Relaxed crystal structures

Sr2MnSi2O7 (P-421m), relaxed in HSE06:
{"group": "P-42_1m", "cell": {"a": 8.141, "c": 5.174}, "sites": [["Sr", "4e", 0.1674, 0.6674, 0.4945], ["Mn", "2a", 0, 0, 0], ["Si", "4e", 0.3633, 0.8633, 0.0616], ["O", "2c", 0, 0.5, 0.8332], ["O", "4e", 0.3599, 0.8599, 0.7527], ["O", "8f", 0.0787, 0.1958, 0.7929]]}
